Relaxed structures: WRh4Pt4

Films of WRh4Pt4 were cut with (100) or (110) faces. Each has the bulk's composition, and bare surfaces. Indices refer to the conventional cell of the ordered crystal (I4/mmm). The in-plane lattice was held at the bulk's, and all atoms relaxed.

The (100) surface of WRh4Pt4 (I4/mmm), 8.2 Å film, relaxed in r2SCAN (VASP):
18
Lattice="8.2034 0 0 0 3.9062 0 0 0 19.8204" pbc="T T F"
Pt 2.749 0 6.526
Pt 5.455 0 6.526
Rh 0 0 6.657
W 4.102 1.953 7.749
Rh 1.373 1.953 7.894
Rh 6.83 1.953 7.894
Pt 2.76 0 9.181
Pt 5.443 0 9.181
Rh 0 0 9.268
Pt 1.342 1.953 10.639
Rh 4.102 1.953 10.553
Pt 6.862 1.953 10.639
Rh 2.729 0 11.926
Rh 5.475 0 11.926
W 0 0 12.072
Rh 4.102 1.953 13.164
Pt 1.353 1.953 13.295
Pt 6.85 1.953 13.295

The (100) surface of WRh4Pt4 (I4/mmm), 8.2 Å film, relaxed in PBEsol (VASP):
18
Lattice="8.151 0 0 0 3.8805 0 0 0 19.8204" pbc="T T F"
Pt 2.725 0 6.553
Pt 5.426 0 6.553
Rh 0 0 6.678
W 4.076 1.94 7.769
Rh 1.358 1.94 7.903
Rh 6.793 1.94 7.903
Pt 2.74 0 9.194
Pt 5.411 0 9.194
Rh 0 0 9.269
Pt 1.335 1.94 10.626
Rh 4.076 1.94 10.552
Pt 6.816 1.94 10.626
Rh 2.717 0 11.917
Rh 5.434 0 11.917
W 0 0 12.052
Rh 4.076 1.94 13.143
Pt 1.351 1.94 13.267
Pt 6.8 1.94 13.267

The (110) surface of WRh4Pt4 (I4/mmm), 11.5 Å film, relaxed in r2SCAN (VASP):
18
Lattice="3.9062 0 0 -1.9531 5.8007 0 0 0 22.5864" pbc="T T F"
Pt 0 0 6.477
Rh 1.953 1.915 6.587
Rh 0 3.885 6.587
W 1.953 0 8.292
Pt 0 1.901 8.414
Pt 1.953 3.9 8.414
Pt 0 0 10.297
Rh 1.953 1.917 10.324
Rh 0 3.883 10.324
Pt 1.953 0 12.29
Rh 0 1.917 12.262
Rh 1.953 3.883 12.262
Pt 1.953 1.901 14.172
Pt 0 3.9 14.172
W 0 0 14.294
Rh 0 1.915 15.999
Rh 1.953 3.885 15.999
Pt 1.953 0 16.11

The (110) surface of WRh4Pt4 (I4/mmm), 11.5 Å film, relaxed in PBEsol (VASP):
18
Lattice="3.8805 0 0 -1.9403 5.7636 0 0 0 22.5864" pbc="T T F"
Pt 0 0 6.515
Rh 1.94 1.909 6.612
Rh 0 3.855 6.612
W 1.94 0 8.326
Pt 0 1.893 8.43
Pt 1.94 3.871 8.43
Pt 0 0 10.305
Rh 1.94 1.909 10.332
Rh 0 3.855 10.332
Pt 1.94 0 12.281
Rh 0 1.909 12.254
Rh 1.94 3.855 12.254
Pt 1.94 1.893 14.156
Pt 0 3.871 14.156
W 0 0 14.26
Rh 0 1.909 15.974
Rh 1.94 3.855 15.974
Pt 1.94 0 16.072
